Relaxed crystal structures

KCoF4 (Cmcm), relaxed in r2SCAN+U:
{"group": "Cmcm", "cell": {"a": 3.952, "b": 11.681, "c": 7.675}, "sites": [["K", "4c", 0, 0.2759, 0.25], ["Co", "4a", 0, 0, 0], ["F", "4b", 0, 0.5, 0], ["F", "4c", 0, 0.038, 0.25], ["F", "8f", 0, 0.153, 0.5486]]}

NiCoF6 (P-1), relaxed in r2SCAN+U:
{"group": "P-1", "cell": {"a": 4.827, "b": 4.848, "c": 5.178, "alpha": 63.82, "beta": 62.07, "gamma": 61.65}, "sites": [["Co", "1a", 0, 0, 0], ["Ni", "1h", 0.5, 0.5, 0.5], ["F", "2i", 0.129, 0.39, 0.7483], ["F", "2i", 0.2374, 0.8849, 0.2413], ["F", "2i", 0.3969, 0.7452, 0.7355]]}

CoFeF6 (P21/c), relaxed in r2SCAN+U:
{"group": "P2_1/n", "cell": {"a": 5.09, "b": 5.372, "c": 7.423, "beta": 89.71}, "sites": [["Co", "2a", 0, 0, 0], ["Fe", "2d", 0, 0, 0.5], ["F", "4e", 0.0996, 0.9827, 0.2509], ["F", "4e", 0.7077, 0.7991, 0.0477], ["F", "4e", 0.1999, 0.7035, 0.9502]]}
